Relaxed surfaces of W3TaSc7Ti22N33 (P1)

Miller indices refer to the conventional cell with roughly a = 9.1 Å, b = 9.1 Å, c = 8.6 Å, alpha = 76.4°, beta = 76.4°, gamma = 86.8°. A slab's termination, or an adsorbate's site, needn't be the most stable one. Unless it was free, the lattice is the bulk crystal's, which may come from another functional.

A (010) slab (66 N, 14 Sc, 2 Ta, 44 Ti and 6 W atoms), relaxed in r2SCAN with the first 62 atoms held:
132
Lattice="8.5691 0 0 2.1211 8.8266 0 0 0 32.0601" pbc="T T F"
N 8.514 8.734 12.106
Ti 2.209 8.802 12.131
W 6.257 8.785 12.11
Ti 8.523 6.729 12.577
N 2.105 6.764 12.638
Ta 4.315 6.837 12.593
N 6.432 6.749 12.708
Ti 6.444 4.689 13.128
Sc 2.125 4.67 13.151
N 4.326 4.696 13.212
N 8.526 4.661 13.16
Ti 8.604 2.535 13.663
N 2.151 2.566 13.68
Ti 4.265 2.556 13.676
N 6.419 2.636 13.712
W 2.13 0.466 14.043
N 4.265 0.472 14.188
Sc 6.44 0.495 14.219
N 8.574 0.502 14.217
N 4.286 7.236 14.709
N 8.554 7.212 14.747
Ti 2.092 7.263 14.739
Ti 6.468 7.202 14.775
Ti 4.348 5.174 15.249
Ti 8.498 5.159 15.199
N 2.134 5.249 15.275
N 6.426 5.181 15.251
Sc 2.124 3.136 15.792
N 8.533 3.093 15.774
N 4.314 3.155 15.751
Ti 6.444 3.17 15.774
N 2.084 1.024 16.268
Sc 4.293 1.031 16.297
N 6.475 1.039 16.339
Ti 8.551 1.04 16.331
N 6.458 7.732 16.839
N 2.085 7.784 16.806
Sc 4.258 7.76 16.815
Ti 8.567 7.701 16.898
N 8.555 5.683 17.257
Ti 2.061 5.727 17.385
N 4.28 5.663 17.352
Ti 6.482 5.706 17.379
N 6.426 3.627 17.813
N 2.14 3.636 17.894
Ti 4.256 3.667 17.879
Ti 8.59 3.71 17.875
N 8.562 1.53 18.319
N 4.302 1.553 18.369
Ti 6.398 1.583 18.371
Ti 2.192 1.526 18.45
Ti 2.049 8.21 18.877
N 4.242 8.305 18.909
Ti 6.473 8.278 18.915
N 8.56 8.342 18.863
N 2.188 6.217 19.4
N 6.348 6.249 19.365
Ti 4.287 6.309 19.399
N 4.239 4.104 19.872
N 8.626 4.099 19.926
Ti 2.062 4.237 19.896
Sc 6.485 4.188 19.898
Sc 2.181 0.846 7.455
N 4.364 0.818 7.487
N 8.439 0.911 7.456
Ti 6.389 0.739 7.64
Sc 2.126 7.67 7.999
N 4.329 7.701 8.021
N 8.488 7.698 8.03
Ti 6.396 7.685 8.271
N 6.41 5.649 8.419
N 2.113 5.625 8.548
Ti 4.338 5.714 8.71
Ti 8.481 5.718 8.736
N 4.272 3.672 8.992
N 8.553 3.672 9.06
Ti 2.084 3.751 9.153
Ti 6.448 3.808 9.18
N 6.412 1.536 9.418
N 2.135 1.564 9.421
Ti 8.574 1.619 9.395
Ti 4.258 1.686 9.397
N 2.096 8.29 10.042
Ti 8.525 8.208 10.122
Ti 4.279 8.318 10.12
N 6.397 8.35 10.069
N 4.223 6.251 10.546
N 8.593 6.202 10.607
Ti 2.138 6.319 10.627
N 2.092 4.103 11.047
N 6.464 4.114 11.097
Sc 4.326 4.161 11.139
Ti 8.494 4.188 11.14
W 2.136 1.902 11.586
N 4.266 2.023 11.568
Sc 6.436 1.992 11.582
N 8.58 2.068 11.567
W 4.281 1.887 20.502
Sc 8.582 2.02 20.459
N 2.157 2.082 20.472
N 6.411 2.054 20.467
Ti 4.339 8.8 20.91
W 8.416 8.785 20.921
N 10.668 8.746 20.971
Ti 2.131 6.734 21.351
N 4.245 6.745 21.434
Ta 6.433 6.853 21.363
N 8.584 6.749 21.49
Sc 4.267 4.621 21.926
Ti 8.598 4.735 21.882
N 2.106 4.67 21.973
N 6.467 4.737 22.005
Ti 2.199 2.431 22.594
Ti 6.383 2.42 22.6
N 4.295 2.528 22.604
N 8.558 2.626 22.603
W 4.272 0.394 22.893
Sc 8.585 0.4 23.05
N 2.171 0.448 23.067
N 6.409 0.46 23.091
Ti 4.318 7.228 23.366
Ti 8.539 7.246 23.416
N 2.126 7.201 23.555
N 6.427 7.272 23.618
Ti 2.123 5.204 23.853
Ti 6.443 5.226 23.887
N 8.568 5.263 24.013
N 4.285 5.238 24.071
Ti 8.571 3.405 24.391
N 6.526 3.299 24.549
Sc 4.287 3.247 24.624
N 2.041 3.281 24.553

A (010) slab (66 N, 14 Sc, 2 Ta, 44 Ti and 6 W atoms), relaxed in r2SCAN with the first 63 atoms held:
132
Lattice="8.5691 0 0 2.1211 8.8266 0 0 0 32.0607" pbc="T T F"
Sc 6.436 2.016 12.124
N 4.268 2.05 12.134
N 8.583 2.084 12.136
W 2.141 1.887 12.164
N 8.514 8.734 12.623
Ti 2.209 8.802 12.649
W 6.257 8.785 12.628
Ti 8.523 6.729 13.094
Ta 4.315 6.837 13.111
N 6.432 6.749 13.225
N 2.105 6.764 13.155
Ti 6.444 4.689 13.645
Sc 2.125 4.67 13.668
N 4.326 4.696 13.729
N 8.526 4.661 13.678
Ti 8.604 2.535 14.181
N 2.151 2.566 14.197
Ti 4.265 2.556 14.193
N 6.419 2.636 14.229
W 2.13 0.466 14.56
N 4.265 0.472 14.705
Sc 6.44 0.495 14.737
N 8.574 0.502 14.735
N 4.286 7.236 15.226
Ti 6.468 7.202 15.292
N 8.554 7.212 15.264
Ti 2.092 7.263 15.256
Ti 8.498 5.159 15.716
N 2.134 5.249 15.792
Ti 4.348 5.174 15.766
N 6.426 5.181 15.769
Sc 2.124 3.136 16.309
N 8.533 3.093 16.291
N 4.314 3.155 16.268
Ti 6.444 3.17 16.292
N 2.084 1.024 16.786
Sc 4.293 1.031 16.814
Ti 8.551 1.04 16.848
N 6.475 1.039 16.856
N 2.085 7.784 17.323
Sc 4.258 7.76 17.332
N 6.458 7.732 17.356
Ti 8.567 7.701 17.415
N 8.555 5.683 17.774
Ti 2.061 5.727 17.903
N 4.28 5.663 17.869
Ti 6.482 5.706 17.896
N 6.426 3.627 18.331
N 2.14 3.636 18.412
Ti 4.256 3.667 18.396
Ti 8.59 3.71 18.392
N 8.562 1.53 18.836
N 4.302 1.553 18.886
Ti 6.398 1.583 18.889
Ti 2.192 1.526 18.968
Ti 2.049 8.21 19.394
N 4.242 8.305 19.426
Ti 6.473 8.278 19.432
N 8.56 8.342 19.38
N 2.188 6.217 19.917
N 6.348 6.249 19.882
Ti 4.287 6.309 19.916
N 4.239 4.104 20.39
N 6.331 2.902 7.497
N 2.256 3.013 7.461
Sc 8.508 2.973 7.454
Ti 4.314 2.856 7.655
Sc 2.147 0.955 8.017
N 4.329 0.975 8.047
N 8.498 1.015 7.98
Ti 6.404 0.979 8.197
Sc 2.097 7.723 8.51
N 4.322 7.701 8.544
N 8.493 7.763 8.529
Ti 6.416 7.743 8.77
N 6.409 5.732 8.942
N 2.131 5.699 9.082
Ti 4.363 5.822 9.211
Ti 8.458 5.808 9.224
N 4.285 3.635 9.439
Ti 2.106 3.751 9.374
N 8.556 3.663 9.461
Ti 6.448 3.805 9.477
N 6.422 1.498 10.035
N 2.144 1.553 10.043
Ti 4.203 1.538 10.143
Ti 8.637 1.535 10.134
Ti 8.547 8.219 10.649
N 2.095 8.285 10.571
N 6.401 8.311 10.6
Ti 4.265 8.306 10.661
N 8.592 6.214 11.112
Ti 2.134 6.278 11.127
N 4.224 6.253 11.066
N 2.091 4.115 11.538
N 6.48 4.094 11.601
Sc 4.327 4.16 11.586
Ti 8.499 4.197 11.57
Sc 6.496 4.202 20.433
N 8.63 4.092 20.469
Ti 2.047 4.237 20.453
Sc 8.576 2.008 20.916
N 6.411 2.072 20.918
W 4.283 1.89 20.959
N 2.158 2.083 20.951
Ti 4.343 8.798 21.413
W 8.424 8.806 21.44
N 10.666 8.743 21.478
Ti 2.105 6.727 21.88
Ta 6.446 6.844 21.885
N 4.242 6.731 21.955
N 8.578 6.741 22.058
N 2.103 4.635 22.602
Sc 4.273 4.582 22.601
Ti 8.589 4.555 22.625
N 6.468 4.689 22.635
Ti 2.2 2.441 22.88
Ti 6.381 2.387 22.888
N 4.299 2.49 23.075
N 8.553 2.59 23.053
W 4.28 0.424 23.325
N 2.189 0.534 23.606
N 6.395 0.52 23.643
Sc 8.59 0.516 23.565
Ti 4.306 7.28 23.867
Ti 8.545 7.304 23.929
N 2.121 7.249 24.034
N 6.431 7.318 24.097
Ti 2.11 5.426 24.442
Ti 6.454 5.462 24.454
N 4.276 5.427 24.63
N 8.569 5.377 24.598

A (100) slab (66 N, 14 Sc, 2 Ta, 44 Ti and 6 W atoms), relaxed in r2SCAN with the first 65 atoms held:
132
Lattice="8.5691 0 0 -2.1461 8.8185 0 0 0 32.0946" pbc="T T F"
Sc -0.034 4.149 12.118
N 2.166 4.125 12.089
Ti 4.275 4.066 12.059
N 6.362 4.158 12.142
Ti 2.181 2.049 12.638
Ti 6.326 2.087 12.57
N -0.05 2.056 12.664
N 4.267 2.101 12.702
W 4.11 0.036 13.138
N 6.368 0.04 13.087
Ti 0.063 0.015 13.156
W -0.041 6.922 13.647
Sc 4.269 6.746 13.677
N 6.403 6.748 13.684
N 2.094 6.778 13.654
N 4.304 4.627 14.223
Ti 6.38 4.635 14.224
N -0.087 4.697 14.208
Sc 2.122 4.669 14.215
Ti 0.02 2.516 14.712
N 2.131 2.598 14.739
N 6.391 2.648 14.716
Ti 4.227 2.595 14.769
W 2.116 0.502 15.067
N 4.243 0.532 15.23
Sc 6.411 0.542 15.196
N -0.011 0.529 15.263
N -0.02 7.288 15.747
Ti 2.093 7.292 15.737
Ti 6.433 7.304 15.717
N 4.248 7.255 15.818
Sc -0.047 5.176 16.319
N 2.143 5.217 16.339
N 6.362 5.194 16.277
Ti 4.273 5.193 16.353
N -0.031 3.074 16.821
N 4.255 3.155 16.813
Ti 2.085 3.09 16.852
Ti 6.419 3.093 16.895
N 6.455 1.043 17.287
N 2.067 1.096 17.291
Ti -0.109 1.073 17.424
Sc 4.313 1.07 17.375
N 6.354 7.809 17.842
Sc -0.046 7.818 17.851
N 2.155 7.758 17.877
Ti 4.273 7.842 17.87
Ti 6.327 5.771 18.342
N -0.038 5.695 18.432
Ti 2.176 5.721 18.357
N 4.255 5.718 18.364
N 2.109 3.618 18.847
Ti -0.111 3.585 18.911
Ti 4.311 3.592 18.891
N 6.384 3.713 18.868
N 0.016 1.571 19.403
N 4.177 1.606 19.436
Ti 2.116 1.572 19.496
N -0.066 8.333 19.945
N 4.261 8.263 19.929
Ti 6.352 8.395 19.91
Ta 2.143 8.378 20.018
Ti 4.297 6.197 20.384
N 6.383 6.225 20.395
N 2.115 6.263 20.419
N 0.06 4.995 7.499
N 4.191 4.953 7.468
Sc 6.391 4.974 7.472
Ti 2.139 4.924 7.646
N 6.409 3.034 8.036
N 2.124 3.092 8.037
Ti 4.305 3.041 8.229
Ti -0.063 3.062 8.19
N 4.339 0.974 8.34
Sc 2.184 1.036 8.532
N -0.066 1.08 8.485
Ti 6.347 1.083 8.712
N 4.217 7.834 9.031
Sc 6.376 7.858 9.026
N 0.042 7.77 9.073
Ti 2.17 7.954 9.174
Ti 0.043 5.809 9.413
Ti 4.208 5.827 9.405
N 2.129 5.702 9.471
N 6.408 5.685 9.469
N -0.021 3.592 10.03
Ti 2.204 3.555 10.127
Ti 6.327 3.596 10.121
N 4.26 3.688 10.067
N 2.073 1.572 10.579
N 6.449 1.557 10.593
Ti 0.002 1.528 10.703
N 2.136 8.279 11.102
N 6.384 8.301 11.087
Ti 4.264 8.356 11.121
Ta 0.002 8.361 11.201
Ti 2.18 6.181 11.511
N 4.262 6.215 11.534
N -0.007 6.249 11.555
Ti 6.361 6.207 11.572
Ti -0.06 6.285 20.49
Ti 6.385 4.125 20.849
Sc 2.109 4.191 20.908
N 4.286 4.143 20.95
N -0.079 4.168 20.952
Ti -0.088 2.067 21.372
Ti 4.279 2.061 21.417
N 2.07 2.082 21.457
N 6.388 2.129 21.504
Ti 2.136 0.024 21.957
W 6.246 0.048 21.981
N 8.494 0.07 21.979
N 4.205 6.763 22.522
W 2.06 6.896 22.498
N -0.062 6.738 22.587
Sc 6.384 6.716 22.651
Ti -0.046 4.547 22.88
Sc 4.217 4.637 23.041
N 6.435 4.577 22.99
N 2.014 4.674 23.061
Ti 2.136 2.562 23.366
Ti 6.361 2.599 23.405
N -0.064 2.686 23.504
N 4.246 2.631 23.591
W 4.24 0.586 23.789
Sc -0.036 0.629 24.085
N 2.14 0.628 24.096
N 6.333 0.694 24.119
Ti 0.15 7.538 24.412
Ti 4.193 7.597 24.399
N 2.126 7.455 24.635
N 6.166 7.446 24.65

A (001) slab (66 N, 14 Sc, 2 Ta, 44 Ti and 6 W atoms), relaxed in r2SCAN with the first 62 atoms held:
132
Lattice="9.0778 0 0 0.4936 9.0624 0 0 0 30.9379" pbc="T T F"
N 8.015 7.166 11.684
W 3.844 1.338 11.833
N 0.468 4.511 11.94
Ti 6.068 7.781 11.993
Ti 7.556 5.161 12.343
N 4.024 8.382 12.404
Ta 9.165 2.48 12.545
N 5.585 5.751 12.655
Ti 1.992 9.038 12.803
N 7.085 3.2 12.901
N 8.574 0.494 13.043
Sc 3.515 6.392 12.992
Ti 4.99 3.753 13.222
N 1.457 7.043 13.392
Sc 6.602 1.155 13.518
N 2.964 4.363 13.578
N 4.5 1.777 13.815
Ti 8.572 7.683 13.751
Ti 0.944 5.066 13.998
W 2.434 2.341 14.051
N 6.537 8.206 14.07
N 8.048 5.629 14.307
Ti 4.543 8.852 14.38
N 0.496 3.071 14.542
Ti 6.097 6.25 14.661
N 2.048 0.389 14.775
Ti 7.573 3.593 14.926
N 4.032 6.921 15.045
N 5.572 4.267 15.234
Ti 1.921 7.575 15.38
N 7.016 1.667 15.558
Sc 3.494 4.88 15.624
N 9.034 8.031 15.745
Sc 4.973 2.255 15.876
N 1.442 5.506 15.975
Ti 7.123 8.746 16.085
N 2.912 2.845 16.2
Ti 8.511 6.043 16.285
N 4.503 0.227 16.451
Ti 0.965 3.413 16.556
Ti 2.401 0.871 16.749
N 6.51 6.722 16.655
N 8.032 4.093 16.894
Ti 4.517 7.379 17.011
N 0.495 1.518 17.213
Ti 5.984 4.714 17.336
Ti 7.619 2.079 17.43
N 2.489 7.949 17.358
N 4 5.356 17.642
Ti 0.482 8.618 17.669
N 5.54 2.745 17.89
Ti 1.984 5.967 17.959
N 7.052 0.181 18.102
Ti 3.508 3.373 18.321
N 9.113 6.607 18.333
Ti 5.013 0.848 18.502
N 1.502 3.953 18.569
Sc 7.056 7.221 18.685
N 3.005 1.388 18.795
Sc 8.548 4.569 18.946
N 4.993 7.79 19.018
Ti 1.076 1.982 19.179
Sc 1.267 2.881 7.51
N 5.377 8.596 7.518
Sc 2.97 0.211 7.711
N 6.842 6.025 7.807
N 8.462 3.43 7.974
N 0.908 0.941 8.091
Ti 5.11 6.782 8.107
Ti 6.663 4.193 8.342
N 2.943 7.372 8.383
N 4.458 4.782 8.579
Ti 8.052 1.536 8.658
N 6.032 2.203 8.791
Ti 0.987 8.067 8.856
N 8.069 8.655 9.047
Ti 5.564 0.194 9.139
Ti 2.542 5.532 9.055
Ti 4.068 2.862 9.223
N 0.533 6.064 9.268
N 1.992 3.436 9.405
Ti 7.628 6.69 9.478
N 3.535 0.835 9.697
Ti 9.127 4.108 9.857
N 5.554 7.318 9.965
Ti 1.533 1.474 10.16
N 7.122 4.673 10.213
Ti 3.523 8.027 10.415
N 8.592 2.036 10.49
Sc 5.073 5.292 10.638
N 1.491 8.547 10.711
Sc 6.54 2.627 10.888
N 2.992 5.876 10.9
Ti 8.069 0.026 11.097
N 4.493 3.275 11.19
N 5.99 0.62 11.41
Sc 0.954 6.54 11.378
W 2.448 3.767 11.53
N 6.5 5.208 19.372
Sc 3.003 8.462 19.401
N 8.005 2.57 19.558
W 4.442 5.663 19.683
N 0.455 0.029 19.769
W 5.836 3.269 19.911
Ti 7.553 0.645 20.044
N 2.47 6.442 20.033
Ti 0.504 7.106 20.361
N 5.542 1.216 20.476
Ta 2.088 4.35 20.641
N 7.593 7.691 20.785
Ti 3.499 1.918 20.855
N 9.114 5.113 21.045
Sc 5.518 8.222 21.127
N 1.472 2.404 21.218
Sc 8.551 3.045 21.58
Ti 6.961 5.627 21.583
Ti 0.896 0.456 21.68
N 4.981 6.232 21.742
N 3.517 8.982 21.662
Ti 3.013 6.851 21.91
N 6.503 3.701 21.981
W 4.405 4.242 22.11
N 8.062 1.051 22.157
Ti 6.081 1.741 22.286
N 1.032 7.614 22.408
N 2.513 5.035 22.653
Ti 7.994 8.178 22.652
Ti 0.585 5.835 22.827
N 4.128 2.351 22.886
N 6.123 8.97 23.125
N 7.832 6.249 23.213
Ti 3.87 0.564 23.325

A (110) slab (66 N, 14 Sc, 2 Ta, 44 Ti and 6 W atoms), relaxed in r2SCAN with the first 70 atoms held:
132
Lattice="8.5691 0 0 -0.0251 12.4826 0 0 0 29.9383" pbc="T T F"
W 2.105 5.237 11.716
N 4.24 5.139 11.823
Sc 6.415 5.133 11.861
N 8.549 5.139 11.865
N 2.067 9.929 12.177
N 6.455 9.888 12.211
Sc 4.313 9.97 12.254
Ti 8.46 10.007 12.288
Ti 6.421 2.094 12.613
Sc 2.112 2.194 12.596
N 4.312 2.157 12.592
N 8.508 2.218 12.606
Ti 0.01 6.97 12.91
N 2.126 6.98 12.943
Ti 4.24 6.976 12.933
N 6.394 7.007 13.016
N 0.016 11.758 13.335
N 4.177 11.806 13.333
Ti 2.116 11.825 13.399
Sc 4.268 4.045 13.711
N 6.45 4.021 13.746
Ti 8.526 4.027 13.741
N 2.059 4.06 13.686
Sc 2.1 8.843 14.055
N 4.301 8.818 14.116
N 8.5 8.829 14.055
Ti 6.419 8.872 14.052
Ti 4.327 1.077 14.448
Ti 8.472 1.056 14.373
N 2.096 1.1 14.462
N 6.413 1.159 14.456
Sc 2.099 5.891 14.84
N 4.289 5.934 14.825
N 8.508 5.874 14.797
Ti 6.419 5.928 14.852
Ti 8.498 10.706 15.103
N 6.407 10.627 15.21
N 2.08 10.687 15.172
Ta 4.29 10.77 15.192
N 4.277 2.951 15.546
N 8.537 2.97 15.494
Ti 2.167 2.873 15.585
Ti 6.373 2.97 15.569
Ti 4.323 7.718 15.896
N 6.401 7.721 15.903
Ti 8.473 7.742 15.85
N 2.109 7.752 15.967
W 6.257 0.007 16.226
N 8.489 12.457 16.187
Ti 2.209 0.005 16.253
N 6.401 4.811 16.618
Ti -0.004 4.826 16.72
N 2.115 4.76 16.681
Ti 4.231 4.793 16.692
Ti 6.443 9.487 16.993
N 8.529 9.514 16.981
Ti 2.067 9.556 17.011
N 4.261 9.558 16.971
W 4.262 1.7 17.26
Sc 8.557 1.82 17.323
N 6.39 1.837 17.354
N 2.135 1.859 17.379
N 4.255 6.577 17.73
N 8.53 6.659 17.677
Ti 2.035 6.599 17.798
Ti 6.457 6.589 17.779
W 4.226 11.484 17.952
N 2.101 11.386 18.101
N 6.361 11.386 18.059
Sc 8.536 11.38 18.097
N 8.424 10.298 7.597
Sc 2.132 10.362 7.596
N 4.337 10.355 7.621
Ti 6.374 10.405 7.8
N 2.162 12.22 8.566
N 6.347 12.174 8.606
Sc 8.544 12.235 8.595
Ti 4.248 12.149 8.75
N 2.104 9.148 9.272
N 6.389 9.29 9.313
Ti 0.039 9.344 9.406
Ti 4.17 9.313 9.406
N 4.281 1.532 9.668
N 8.541 1.577 9.7
Ti 2.169 1.437 9.813
Ti 6.376 1.479 9.769
N 4.246 11.055 10.407
N 8.54 11.056 10.431
Ti 2.083 11.034 10.485
Ti 6.425 11.097 10.546
N 2.127 3.377 10.687
N 6.405 3.264 10.756
Ti 4.273 3.222 10.857
Ti 8.545 3.243 10.877
W 2.121 7.966 11.062
N 0.011 8.143 11.126
N 4.215 8.089 11.098
Sc 6.408 8.129 11.093
N 6.41 0.452 11.446
N 2.129 0.367 11.501
Ti 4.294 0.341 11.555
Ti 8.53 0.344 11.564
N 4.218 3.608 18.434
Sc 6.426 3.708 18.442
N 0.022 3.631 18.473
Ti 2.085 3.743 18.463
Ti 8.543 8.218 18.804
N 2.041 8.415 18.823
Sc 4.23 8.404 18.87
N 6.452 8.388 18.859
Ti 2.145 0.799 19.045
Ti 6.4 0.799 19.065
N 4.269 0.626 19.232
N 8.533 0.756 19.238
N 2.132 5.48 19.506
Ti 4.241 5.492 19.5
N 6.347 5.523 19.573
Ti -0.001 2.656 20.151
N 2.063 2.504 20.279
Sc 4.234 2.531 20.287
N 6.453 2.517 20.337
Ti 2.069 7.183 20.509
Ti 6.426 7.257 20.513
N 4.244 7.323 20.727
N 8.511 7.451 20.711
Ti 2.079 4.416 21.175
Ta 6.433 4.434 21.232
N 4.251 4.371 21.444
N 8.537 4.259 21.491
W 0.167 6.096 22.039
Ti 4.054 6.128 22.229
N 2.091 6.175 22.414
